Relaxed structures from a DFT study of Co substituting for Al at the Σ3 (112)[1-10] symmetric tilt grain boundary in CsCl-type NiAl

They can include metastable forms and reference structures, such as a clean host or a free molecule. Learned potentials proposed many of the starting structures, and made any amorphous part.

A periodic cell (Al63CoNi64, net moment 2.4 μB), relaxed in r2SCAN:
128
Lattice="11.455 0 0 0 11.455 0 0 0 11.455" pbc="T T T"
Ni -0.001 0.001 0.002
Ni 5.724 0.003 0.004
Ni 8.594 0.003 0.003
Ni 0 2.865 0.003
Ni 2.864 2.864 0.002
Ni 5.724 2.861 0.004
Ni 8.593 2.861 0.004
Ni 0.002 5.725 0.003
Ni 2.86 5.725 0.004
Ni 5.728 5.728 -0.001
Ni 0.002 8.593 0.004
Ni 2.86 8.594 0.004
Ni 2.862 11.453 0
Co 1.431 1.432 1.433
Al 4.277 1.432 1.433
Al 7.159 1.432 1.433
Al 10.04 1.432 1.433
Al 1.432 4.28 1.433
Al 4.298 4.298 1.433
Al 7.158 4.295 1.433
Al 10.02 4.298 1.433
Al 1.431 7.159 1.433
Al 4.295 7.159 1.432
Al 7.159 7.159 1.433
Al 10.023 7.16 1.433
Al 1.43 10.039 1.433
Al 4.297 10.021 1.433
Al 7.159 10.024 1.432
Al 10.02 10.02 1.432
Ni 5.724 0.003 2.861
Ni 8.594 0.003 2.861
Ni 11.453 -0.001 2.864
Ni 0 2.865 2.865
Ni 2.862 2.863 2.863
Ni 5.724 2.861 2.862
Ni 8.594 2.861 2.861
Ni 0.002 5.725 2.862
Ni 2.86 5.726 2.861
Ni 5.727 5.728 2.866
Ni 8.59 5.728 2.866
Ni 0.002 8.594 2.862
Ni 2.86 8.594 2.862
Ni 5.727 8.591 2.866
Ni 8.589 8.591 2.866
Ni 2.861 11.453 2.862
Al 1.431 1.431 4.278
Al 4.296 1.431 4.298
Al 7.159 1.431 4.296
Al 10.021 1.432 4.298
Al 1.432 4.298 4.298
Al 4.29 4.29 4.291
Al 7.158 4.293 4.294
Al 10.027 4.292 4.292
Al 1.431 7.16 4.296
Al 4.293 7.16 4.294
Al 7.159 7.16 4.298
Al 10.024 7.16 4.294
Al 1.431 10.021 4.298
Al 4.29 10.028 4.292
Al 7.159 10.026 4.294
Al 10.027 10.027 4.291
Ni 0.002 0.003 5.725
Ni 2.86 0.003 5.726
Ni 8.59 -0.001 5.729
Ni 0.003 2.861 5.725
Ni 2.86 2.86 5.725
Ni 5.727 2.865 5.728
Ni 8.59 2.865 5.728
Ni 2.864 5.727 5.729
Ni 5.725 5.725 5.727
Ni 8.592 5.725 5.727
Ni 11.453 5.728 5.729
Ni 2.865 8.591 5.729
Ni 5.725 8.593 5.727
Ni 8.592 8.593 5.727
Ni 11.453 8.591 5.729
Ni 5.727 11.454 5.728
Al 1.431 1.432 7.16
Al 4.293 1.431 7.16
Al 7.159 1.432 7.16
Al 10.024 1.433 7.16
Al 1.431 4.294 7.16
Al 4.292 4.293 7.16
Al 7.158 4.296 7.16
Al 10.025 4.293 7.16
Al 1.431 7.159 7.16
Al 4.296 7.16 7.16
Al 7.159 7.159 7.16
Al 10.021 7.159 7.16
Al 1.431 10.024 7.16
Al 4.292 10.026 7.16
Al 7.159 10.022 7.16
Al 10.025 10.026 7.16
Ni 0.002 0.003 8.595
Ni 2.859 0.003 8.596
Ni 0.002 2.86 8.595
Ni 2.86 2.86 8.595
Ni 5.726 2.865 8.592
Ni 8.59 2.865 8.592
Ni 2.864 5.728 8.592
Ni 5.725 5.725 8.593
Ni 8.592 5.726 8.593
Ni 11.453 5.728 8.591
Ni 2.864 8.591 8.591
Ni 5.725 8.593 8.593
Ni 8.592 8.593 8.593
Ni 11.453 8.591 8.591
Ni 5.727 11.454 8.592
Ni 8.59 11.454 8.591
Al 1.431 1.432 10.042
Al 4.296 1.432 10.022
Al 7.159 1.432 10.024
Al 10.021 1.433 10.022
Al 1.431 4.298 10.022
Al 4.29 4.291 10.029
Al 7.158 4.293 10.026
Al 10.027 4.29 10.028
Al 1.431 7.159 10.024
Al 4.293 7.159 10.026
Al 7.158 7.159 10.023
Al 10.024 7.159 10.026
Al 1.43 10.021 10.022
Al 4.29 10.027 10.028
Al 7.159 10.026 10.026
Al 10.027 10.028 10.029
Ni 8.59 5.728 11.454
Ni 5.727 8.591 11.454
Ni 8.59 8.591 11.454

A periodic cell (Al87CoNi88, net moment 2.1 μB), relaxed in r2SCAN with the first 24 atoms held:
176
Lattice="8.0999 4.9602 0 -8.0999 4.9602 0 0 0 25.9508" pbc="T T T"
Al -1.013 0.835 0
Ni -5.063 3.319 0
Ni -1.013 3.319 0
Ni 3.037 3.319 0
Al -5.063 5.794 0
Al -1.012 5.795 0
Al 3.037 5.795 0
Ni -1.012 8.279 0
Al -3.038 2.48 1.306
Al 1.012 2.48 1.306
Ni -7.088 4.926 1.26
Ni -3.038 4.926 1.26
Ni 1.012 4.926 1.26
Ni 5.063 4.926 1.26
Al -3.037 7.44 1.306
Al 1.012 7.44 1.306
Al -3.038 2.48 24.645
Al 1.012 2.48 24.645
Al -3.037 7.44 24.645
Al 1.012 7.44 24.645
Ni -7.088 4.926 24.691
Ni -3.038 4.926 24.691
Ni 1.012 4.926 24.691
Ni 5.063 4.926 24.691
Ni -1.013 1.652 2.355
Al -5.063 4.14 2.384
Al -1.013 4.141 2.387
Al 3.037 4.14 2.384
Ni -5.063 6.609 2.354
Ni -1.013 6.611 2.355
Ni 3.037 6.609 2.354
Al -1.012 9.102 2.385
Al 1.012 0.835 3.563
Ni -3.037 3.332 3.583
Ni 1.012 3.332 3.583
Ni 5.063 3.332 3.581
Al -3.037 5.794 3.562
Al 1.011 5.794 3.562
Al 5.062 5.795 3.563
Ni 1.012 8.292 3.581
Al -1.013 2.498 4.731
Al 3.037 2.495 4.726
Ni -5.061 4.98 4.733
Ni -1.013 4.983 4.743
Ni 3.035 4.98 4.733
Ni 7.087 4.981 4.738
Al -1.013 7.458 4.728
Al 3.037 7.455 4.726
Ni 1.013 1.683 5.886
Al -3.036 4.157 5.916
Al 1.011 4.156 5.916
Al 5.062 4.156 5.91
Ni -3.037 6.641 5.883
Ni 1.012 6.641 5.882
Ni 5.062 6.643 5.886
Al 1.013 9.116 5.91
Al -1.013 0.838 7.068
Ni -5.061 3.309 7.089
Ni -1.012 3.314 7.103
Ni 3.036 3.309 7.089
Al -5.062 5.796 7.064
Al -1.013 5.801 7.076
Al 3.037 5.795 7.064
Ni -1.012 8.274 7.097
Ni -7.09 4.97 8.241
Ni 5.065 4.971 8.241
Al -3.037 7.457 8.242
Al 1.012 7.457 8.241
Al -3.04 2.497 8.25
Al 1.015 2.497 8.25
Ni -3.04 4.975 8.257
Ni 1.015 4.976 8.257
Ni -1.013 1.663 9.392
Al -5.066 4.159 9.414
Al -1.013 4.171 9.423
Al 3.041 4.159 9.414
Ni -5.052 6.619 9.39
Ni -1.012 6.642 9.393
Ni 3.026 6.619 9.39
Al -1.013 9.11 9.439
Al 1.017 0.857 10.582
Ni 5.068 3.347 10.59
Ni -3.044 3.356 10.612
Ni 1.018 3.354 10.612
Al -3.003 5.847 10.621
Al 0.978 5.846 10.62
Al 5.057 5.818 10.582
Ni 1.007 8.307 10.589
Al -1.013 2.525 11.661
Al 3.04 2.512 11.663
Ni -5.063 5.021 11.71
Ni -1.013 5.027 11.738
Ni 3.038 5.021 11.71
Ni 7.087 5.064 11.71
Al 3.034 7.472 11.663
Co -1.013 7.492 11.777
Al 5.088 4.094 12.942
Al 0.985 9.054 12.941
Ni 1.009 1.632 12.965
Al -3.039 4.116 12.974
Al 1.012 4.115 12.974
Ni -3.105 6.57 12.996
Ni 1.074 6.569 12.995
Ni 5.06 6.593 12.965
Ni -1.013 4.946 14.241
Ni 7.086 4.938 14.208
Ni -5.069 4.964 14.222
Ni 3.041 4.964 14.222
Al -1.014 7.392 14.199
Al -1.014 2.436 14.273
Al 3.029 2.453 14.277
Al 3.043 7.413 14.277
Al 1.008 0.796 15.346
Ni -3.035 3.287 15.325
Ni 1.007 3.287 15.325
Ni 5.065 3.291 15.314
Al 5.065 5.756 15.345
Ni 1.007 8.251 15.314
Al -3.042 5.759 15.356
Al 1.015 5.759 15.356
Al -5.066 4.109 16.527
Al -1.013 4.107 16.534
Al 3.039 4.109 16.527
Ni -1.014 6.58 16.528
Al -1.013 9.061 16.515
Ni -1.014 1.605 16.551
Ni -5.071 6.573 16.555
Ni 3.043 6.573 16.555
Al -3.035 2.451 17.696
Al 1.009 2.451 17.696
Ni -7.094 4.923 17.697
Ni -3.04 4.925 17.702
Ni 1.014 4.925 17.702
Ni 5.068 4.923 17.697
Al -3.038 7.41 17.689
Al 1.011 7.411 17.689
Ni -1.013 8.233 18.844
Al -1.013 0.8 18.88
Ni -5.064 3.27 18.851
Ni -1.013 3.276 18.858
Ni 3.038 3.27 18.851
Al -5.066 5.758 18.88
Al -1.013 5.763 18.871
Al 3.039 5.758 18.88
Al -3.04 4.126 20.036
Al 1.013 4.126 20.035
Al 5.063 4.125 20.033
Al 1.011 9.085 20.033
Ni 1.011 1.653 20.064
Ni -3.038 6.614 20.059
Ni 1.011 6.614 20.059
Ni 5.062 6.613 20.064
Al -1.013 2.475 21.223
Al 3.038 2.473 21.221
Ni -5.065 4.957 21.211
Ni -1.013 4.96 21.208
Ni 3.038 4.957 21.211
Ni 7.087 4.959 21.211
Al -1.013 7.434 21.218
Al 3.036 7.433 21.221
Al 1.012 0.82 22.388
Ni -3.039 3.318 22.367
Ni 1.014 3.317 22.367
Ni 5.063 3.317 22.366
Al -3.038 5.78 22.386
Al 1.012 5.78 22.386
Al 5.062 5.78 22.388
Ni 1.012 8.277 22.366
Ni -1.013 1.643 23.597
Al -5.063 4.133 23.565
Al -1.013 4.133 23.564
Al 3.037 4.133 23.565
Ni -5.062 6.603 23.596
Ni -1.013 6.603 23.594
Ni 3.037 6.603 23.596
Al -1.013 9.093 23.564

A periodic cell (Al87CoNi88, net moment 2.5 μB), relaxed in r2SCAN with the first 24 atoms held:
176
Lattice="8.0999 4.9602 0 -8.0999 4.9602 0 0 0 25.9508" pbc="T T T"
Al -1.013 0.835 0
Ni -5.063 3.319 0
Ni -1.013 3.319 0
Ni 3.037 3.319 0
Al -5.063 5.794 0
Al -1.012 5.795 0
Al 3.037 5.795 0
Ni -1.012 8.279 0
Al -3.038 2.48 1.306
Al 1.012 2.48 1.306
Ni -7.088 4.926 1.26
Ni -3.038 4.926 1.26
Ni 1.012 4.926 1.26
Ni 5.063 4.926 1.26
Al -3.037 7.44 1.306
Al 1.012 7.44 1.306
Al -3.038 2.48 24.645
Al 1.012 2.48 24.645
Al -3.037 7.44 24.645
Al 1.012 7.44 24.645
Ni -7.088 4.926 24.691
Ni -3.038 4.926 24.691
Ni 1.012 4.926 24.691
Ni 5.063 4.926 24.691
Ni -1.013 1.648 2.352
Al -5.063 4.137 2.385
Al -1.013 4.137 2.384
Al 3.038 4.137 2.385
Ni -5.063 6.607 2.353
Ni -1.013 6.608 2.358
Ni 3.037 6.607 2.353
Al -1.013 9.098 2.387
Al 1.011 0.828 3.562
Ni -3.037 3.327 3.58
Ni 1.012 3.326 3.58
Ni 5.063 3.324 3.582
Al -3.038 5.79 3.564
Al 1.012 5.79 3.564
Al 5.063 5.789 3.562
Ni 1.012 8.285 3.582
Al -1.013 2.486 4.727
Al 3.035 2.487 4.727
Ni -5.064 4.972 4.735
Ni -1.013 4.97 4.734
Ni 3.038 4.972 4.735
Ni 7.087 4.972 4.74
Al -1.013 7.449 4.737
Al 3.039 7.446 4.727
Ni 1.007 1.668 5.885
Al -3.04 4.143 5.91
Al 1.014 4.143 5.91
Al 5.061 4.143 5.91
Ni -3.041 6.632 5.89
Ni 1.016 6.633 5.89
Ni 5.067 6.628 5.885
Al 1.013 9.104 5.91
Al -1.013 0.814 7.078
Ni -5.068 3.292 7.094
Ni -1.013 3.291 7.089
Ni 3.042 3.292 7.094
Al -5.07 5.781 7.069
Al -1.013 5.78 7.06
Al 3.044 5.781 7.07
Ni -1.013 8.255 7.098
Al -3.04 2.486 8.246
Al 1.014 2.486 8.246
Ni -7.094 4.957 8.244
Ni -3.038 4.964 8.238
Ni 1.012 4.963 8.238
Ni 5.069 4.956 8.245
Al -3.028 7.452 8.26
Al 1.001 7.452 8.26
Ni -1.014 1.656 9.39
Al -5.059 4.143 9.412
Al -1.013 4.143 9.412
Al 3.033 4.143 9.412
Ni -5.065 6.606 9.393
Ni -1.013 6.597 9.386
Ni 3.037 6.606 9.393
Co -1.013 9.101 9.427
Al 1 0.825 10.582
Ni -3.037 3.32 10.618
Ni 1.011 3.319 10.618
Ni 5.055 3.327 10.623
Al -3.041 5.792 10.589
Al 1.014 5.791 10.589
Al 5.073 5.786 10.582
Ni 1.018 8.287 10.622
Al -1.014 7.467 11.644
Al -1.014 2.499 11.669
Al 3.038 2.494 11.665
Ni -5.069 5.01 11.712
Ni -1.013 5.018 11.714
Ni 3.042 5.01 11.712
Ni 7.087 5.007 11.723
Al 3.034 7.454 11.665
Ni 1.01 1.649 12.969
Al -3.04 4.134 12.971
Al 1.012 4.133 12.971
Al 5.059 4.134 12.977
Ni -3.039 6.611 12.969
Ni 1.007 6.61 12.969
Ni 5.059 6.61 12.969
Al 1.014 9.094 12.976
Ni -5.063 5 14.23
Ni -1.014 4.992 14.231
Ni 3.035 5 14.23
Ni 7.086 4.992 14.234
Al -1.014 2.479 14.278
Al 3.035 2.484 14.278
Al -1.015 7.439 14.268
Al 3.037 7.444 14.278
Ni -3.037 3.317 15.325
Ni 1.009 3.317 15.326
Ni 5.063 3.316 15.326
Ni 1.009 8.275 15.325
Al 1.012 0.827 15.357
Al -3.038 5.787 15.355
Al 1.01 5.787 15.355
Al 5.06 5.787 15.357
Al -5.064 4.135 16.532
Al -1.014 4.134 16.534
Al 3.037 4.135 16.532
Al -1.014 9.093 16.534
Ni -1.014 1.636 16.554
Ni -5.063 6.599 16.554
Ni -1.014 6.598 16.552
Ni 3.034 6.599 16.554
Al -3.039 2.476 17.698
Al 1.012 2.476 17.698
Ni -7.09 4.952 17.709
Ni -3.038 4.951 17.706
Ni 1.012 4.951 17.706
Ni 5.063 4.952 17.708
Al -3.038 7.436 17.699
Al 1.011 7.436 17.699
Al -1.014 0.822 18.884
Ni -5.064 3.293 18.855
Ni -1.013 3.295 18.857
Ni 3.037 3.293 18.856
Al -5.064 5.781 18.883
Al -1.014 5.782 18.883
Al 3.037 5.781 18.883
Ni -1.013 8.254 18.856
Al -3.039 4.143 20.038
Al 1.012 4.142 20.038
Al 5.061 4.142 20.039
Al 1.012 9.102 20.039
Ni 1.011 1.67 20.067
Ni -3.039 6.631 20.067
Ni 1.011 6.63 20.067
Ni 5.061 6.63 20.067
Al -1.013 2.486 21.224
Al 3.037 2.486 21.223
Ni -5.063 4.971 21.214
Ni -1.014 4.971 21.213
Ni 3.036 4.971 21.215
Ni 7.086 4.971 21.214
Al -1.013 7.446 21.224
Al 3.037 7.446 21.223
Al 1.012 0.827 22.389
Ni -3.039 3.324 22.367
Ni 1.013 3.324 22.367
Ni 5.062 3.325 22.368
Al -3.038 5.787 22.389
Al 1.011 5.787 22.389
Al 5.062 5.787 22.389
Ni 1.012 8.284 22.368
Ni -1.013 1.646 23.596
Al -5.063 4.137 23.566
Al -1.013 4.136 23.566
Al 3.037 4.136 23.567
Ni -5.063 6.606 23.596
Ni -1.013 6.605 23.596
Ni 3.037 6.606 23.596
Al -1.013 9.096 23.566

A periodic cell (Al87CoNi88, net moment 2.5 μB), relaxed in r2SCAN with the first 24 atoms held:
176
Lattice="8.0999 4.9602 0 -8.0999 4.9602 0 0 0 25.9508" pbc="T T T"
Al -1.013 0.835 0
Ni -5.063 3.319 0
Ni -1.013 3.319 0
Ni 3.037 3.319 0
Al -5.063 5.794 0
Al -1.012 5.795 0
Al 3.037 5.795 0
Ni -1.012 8.279 0
Al -3.038 2.48 1.306
Al 1.012 2.48 1.306
Ni -7.088 4.926 1.26
Ni -3.038 4.926 1.26
Ni 1.012 4.926 1.26
Ni 5.063 4.926 1.26
Al -3.037 7.44 1.306
Al 1.012 7.44 1.306
Al -3.038 2.48 24.645
Al 1.012 2.48 24.645
Al -3.037 7.44 24.645
Al 1.012 7.44 24.645
Ni -7.088 4.926 24.691
Ni -3.038 4.926 24.691
Ni 1.012 4.926 24.691
Ni 5.063 4.926 24.691
Ni -1.013 1.645 2.354
Al -5.062 4.135 2.384
Al -1.013 4.135 2.385
Al 3.037 4.136 2.384
Ni -5.063 6.605 2.353
Ni -1.013 6.605 2.353
Ni 3.037 6.606 2.354
Al -1.013 9.095 2.385
Al 1.013 0.825 3.562
Ni -3.038 3.326 3.585
Ni 1.012 3.322 3.581
Ni 5.062 3.325 3.581
Al -3.038 5.788 3.564
Al 1.012 5.785 3.562
Al 5.062 5.787 3.563
Ni 1.013 8.282 3.581
Al -1.014 2.483 4.729
Al 3.038 2.482 4.726
Ni -5.062 4.966 4.735
Ni -1.014 4.966 4.735
Ni 3.037 4.966 4.735
Ni 7.087 4.966 4.736
Al -1.014 7.442 4.726
Al 3.038 7.444 4.729
Ni 1.012 1.664 5.88
Al -3.038 4.141 5.925
Al 1.012 4.136 5.911
Al 5.062 4.138 5.914
Ni -3.038 6.627 5.892
Ni 1.012 6.624 5.88
Ni 5.062 6.627 5.886
Al 1.012 9.096 5.911
Al -1.012 0.815 7.066
Ni -5.065 3.288 7.101
Ni -1.011 3.288 7.101
Ni 3.04 3.286 7.092
Al -5.064 5.774 7.061
Al -1.012 5.774 7.061
Al 3.036 5.775 7.066
Ni -1.016 8.245 7.093
Ni -7.082 4.942 8.241
Ni 1.007 4.942 8.241
Ni 5.062 4.939 8.245
Al -3.038 2.468 8.25
Al 1.014 2.468 8.252
Ni -3.038 4.953 8.26
Al -3.038 7.423 8.268
Al 1.009 7.428 8.252
Ni -1.013 1.636 9.392
Al -5.053 4.136 9.424
Al -1.024 4.136 9.424
Al 3.033 4.132 9.412
Ni -5.073 6.592 9.383
Ni -1.004 6.592 9.383
Ni 3.036 6.597 9.392
Al -1.009 9.092 9.412
Al 1.01 0.816 10.591
Ni -3.038 3.306 10.627
Ni 1.016 3.305 10.621
Ni 5.061 3.324 10.614
Co -3.039 5.796 10.606
Al 1.014 5.777 10.591
Al 5.061 5.785 10.592
Ni 1.008 8.265 10.622
Al -1.011 2.468 11.671
Al 3.054 2.461 11.658
Ni -5.061 4.983 11.712
Ni -1.016 4.983 11.711
Ni 3.036 4.982 11.712
Ni 7.087 4.982 11.712
Al -1.032 7.42 11.658
Al 3.033 7.428 11.67
Ni 1.014 1.642 12.973
Al -3.039 4.141 12.963
Al 1.006 4.128 12.968
Al 5.061 4.136 12.972
Ni -3.041 6.612 12.989
Ni 1.005 6.603 12.973
Ni 5.059 6.613 12.976
Al 1.016 9.088 12.969
Ni -5.064 5.008 14.233
Ni -1.014 5.008 14.232
Ni 3.033 5.007 14.228
Ni 7.088 5.007 14.228
Al -1.014 2.494 14.281
Al 3.035 2.495 14.277
Al -1.013 7.455 14.277
Al 3.036 7.455 14.281
Ni -3.039 3.331 15.323
Ni 1.013 3.324 15.329
Ni 5.061 3.328 15.321
Ni 1.009 8.284 15.33
Al 1.01 0.833 15.358
Al -3.039 5.798 15.359
Al 1.012 5.794 15.358
Al 5.061 5.798 15.357
Al -5.063 4.145 16.535
Al -1.014 4.144 16.534
Al 3.038 4.144 16.534
Al -1.015 9.105 16.534
Ni -1.014 1.647 16.556
Ni -5.069 6.609 16.556
Ni -1.01 6.609 16.556
Ni 3.035 6.607 16.556
Al -3.039 2.486 17.698
Al 1.011 2.486 17.701
Ni -7.088 4.962 17.71
Ni -3.038 4.963 17.709
Ni 1.011 4.961 17.709
Ni 5.062 4.962 17.709
Al -3.039 7.446 17.697
Al 1.012 7.446 17.701
Al -1.014 0.828 18.885
Ni -5.064 3.3 18.858
Ni -1.013 3.3 18.858
Ni 3.037 3.301 18.857
Al -5.063 5.788 18.885
Al -1.014 5.788 18.885
Al 3.037 5.788 18.885
Ni -1.013 8.261 18.857
Al -3.039 4.147 20.039
Al 1.012 4.148 20.04
Al 5.061 4.147 20.038
Al 1.011 9.108 20.04
Ni 1.011 1.675 20.067
Ni -3.039 6.635 20.066
Ni 1.011 6.636 20.066
Ni 5.061 6.636 20.067
Al -1.013 2.49 21.224
Al 3.037 2.49 21.224
Ni -5.064 4.974 21.215
Ni -1.014 4.974 21.215
Ni 3.037 4.974 21.214
Ni 7.086 4.974 21.214
Al -1.013 7.45 21.224
Al 3.037 7.45 21.224
Al 1.012 0.83 22.39
Ni -3.038 3.326 22.368
Ni 1.012 3.326 22.368
Ni 5.062 3.326 22.367
Al -3.038 5.79 22.389
Al 1.012 5.79 22.389
Al 5.062 5.79 22.39
Ni 1.013 8.287 22.368
Ni -1.013 1.647 23.596
Al -5.063 4.138 23.566
Al -1.013 4.138 23.566
Al 3.037 4.138 23.566
Ni -5.063 6.608 23.596
Ni -1.013 6.607 23.596
Ni 3.037 6.607 23.596
Al -1.013 9.098 23.566

A periodic cell (Al87CoNi88, net moment 2.2 μB), relaxed in r2SCAN with the first 24 atoms held:
176
Lattice="8.0999 4.9602 0 -8.0999 4.9602 0 0 0 25.9508" pbc="T T T"
Al -1.013 0.835 0
Ni -5.063 3.319 0
Ni -1.013 3.319 0
Ni 3.037 3.319 0
Al -5.063 5.794 0
Al -1.012 5.795 0
Al 3.037 5.795 0
Ni -1.012 8.279 0
Al -3.038 2.48 1.306
Al 1.012 2.48 1.306
Ni -7.088 4.926 1.26
Ni -3.038 4.926 1.26
Ni 1.012 4.926 1.26
Ni 5.063 4.926 1.26
Al -3.037 7.44 1.306
Al 1.012 7.44 1.306
Al -3.038 2.48 24.645
Al 1.012 2.48 24.645
Al -3.037 7.44 24.645
Al 1.012 7.44 24.645
Ni -7.088 4.926 24.691
Ni -3.038 4.926 24.691
Ni 1.012 4.926 24.691
Ni 5.063 4.926 24.691
Ni -1.014 1.647 2.353
Al -5.063 4.137 2.384
Al -1.013 4.137 2.384
Al 3.037 4.138 2.384
Ni -5.063 6.607 2.352
Ni -1.013 6.607 2.353
Ni 3.037 6.608 2.354
Al -1.012 9.098 2.384
Al 1.012 0.83 3.561
Ni -3.038 3.327 3.58
Ni 1.011 3.328 3.582
Ni 5.062 3.326 3.581
Al -3.038 5.788 3.559
Al 1.012 5.79 3.562
Al 5.062 5.789 3.562
Ni 1.013 8.288 3.582
Al -1.014 2.487 4.727
Al 3.037 2.487 4.724
Ni -5.062 4.972 4.735
Ni -1.014 4.972 4.735
Ni 3.036 4.972 4.735
Ni 7.088 4.972 4.734
Al -1.012 7.448 4.724
Al 3.038 7.447 4.727
Ni 1.013 1.674 5.883
Al -3.038 4.141 5.91
Al 1.01 4.146 5.912
Al 5.062 4.142 5.91
Ni -3.038 6.628 5.879
Ni 1.011 6.635 5.883
Ni 5.062 6.626 5.889
Al 1.015 9.106 5.912
Al -1.011 0.823 7.065
Ni -5.062 3.295 7.096
Ni -1.014 3.295 7.096
Ni 3.033 3.294 7.086
Al -5.062 5.783 7.065
Al -1.013 5.783 7.066
Al 3.036 5.783 7.065
Ni -1.008 8.254 7.087
Ni -3.037 4.947 8.241
Ni 5.063 4.949 8.245
Ni -7.083 4.961 8.245
Ni 1.008 4.961 8.246
Al -3.038 7.431 8.233
Al -3.038 2.473 8.251
Al 1.011 2.482 8.251
Al 1.013 7.443 8.252
Ni -1.013 1.645 9.393
Al -5.067 4.14 9.418
Al -1.009 4.14 9.418
Al 3.029 4.145 9.408
Ni -5.068 6.607 9.399
Ni -1.008 6.607 9.399
Ni 3.037 6.606 9.394
Al -1.004 9.105 9.408
Ni 5.062 3.335 10.53
Al 1.011 0.834 10.601
Ni -3.038 3.316 10.609
Ni 1.024 3.319 10.628
Al -3.038 5.79 10.583
Al 1.013 5.794 10.602
Al 5.062 5.778 10.611
Ni 1 8.279 10.629
Al -1.011 2.487 11.67
Al 3.089 2.515 11.682
Ni -5.063 5.008 11.715
Ni -1.013 5.007 11.715
Ni 3.04 5.003 11.722
Ni 7.084 5.003 11.721
Al 3.034 7.448 11.67
Al -1.066 7.475 11.682
Ni 1.031 1.657 12.973
Co 5.062 4.017 12.974
Al -3.039 4.094 12.974
Al 1.012 4.137 12.974
Ni -3.04 6.516 12.975
Ni 0.988 6.618 12.973
Ni 5.06 6.572 12.974
Al 1.011 9.098 12.974
Ni -5.064 4.999 14.233
Ni -1.014 4.999 14.233
Ni 3.039 4.993 14.227
Ni 7.083 4.995 14.227
Al -1.012 2.48 14.279
Al 3.088 2.506 14.268
Al 3.034 7.439 14.279
Al -1.066 7.467 14.267
Al 1.01 0.829 15.347
Ni -3.039 3.311 15.339
Ni 1.023 3.314 15.32
Al 1.012 5.789 15.347
Al 5.061 5.772 15.337
Ni 1 8.274 15.319
Ni 5.061 3.329 15.416
Al -3.039 5.784 15.366
Al -5.067 4.135 16.531
Al -1.01 4.135 16.53
Al 3.028 4.14 16.541
Al -1.004 9.101 16.541
Ni -1.014 1.641 16.556
Ni -5.069 6.602 16.551
Ni -1.009 6.602 16.551
Ni 3.036 6.601 16.556
Al -3.038 2.469 17.698
Al 1.01 2.479 17.698
Ni -3.038 4.943 17.709
Ni 5.062 4.945 17.704
Ni -7.083 4.957 17.704
Ni 1.007 4.957 17.704
Al -3.038 7.428 17.716
Al 1.013 7.439 17.697
Al -1.012 0.819 18.884
Ni -5.062 3.292 18.854
Ni -1.014 3.291 18.854
Ni 3.032 3.291 18.863
Al -5.062 5.78 18.884
Al -1.014 5.78 18.884
Al 3.035 5.78 18.884
Ni -1.008 8.251 18.863
Al -3.038 4.138 20.04
Al 1.01 4.143 20.038
Al 5.062 4.139 20.039
Al 1.014 9.103 20.038
Ni 1.012 1.671 20.066
Ni -3.038 6.625 20.071
Ni 1.011 6.631 20.066
Ni 5.062 6.623 20.061
Al -1.014 2.484 21.223
Al 3.037 2.485 21.227
Ni -5.062 4.969 21.215
Ni -1.015 4.969 21.215
Ni 3.036 4.97 21.215
Ni 7.087 4.97 21.214
Al -1.012 7.445 21.226
Al 3.038 7.445 21.223
Al 1.012 0.828 22.389
Ni -3.038 3.324 22.37
Ni 1.011 3.325 22.368
Ni 5.062 3.324 22.369
Al -3.038 5.787 22.391
Al 1.012 5.788 22.389
Al 5.062 5.787 22.388
Ni 1.013 8.286 22.368
Ni -1.013 1.647 23.597
Al -5.063 4.137 23.566
Al -1.013 4.137 23.566
Al 3.037 4.137 23.567
Ni -5.063 6.607 23.598
Ni -1.012 6.606 23.598
Ni 3.038 6.607 23.597
Al -1.013 9.097 23.566
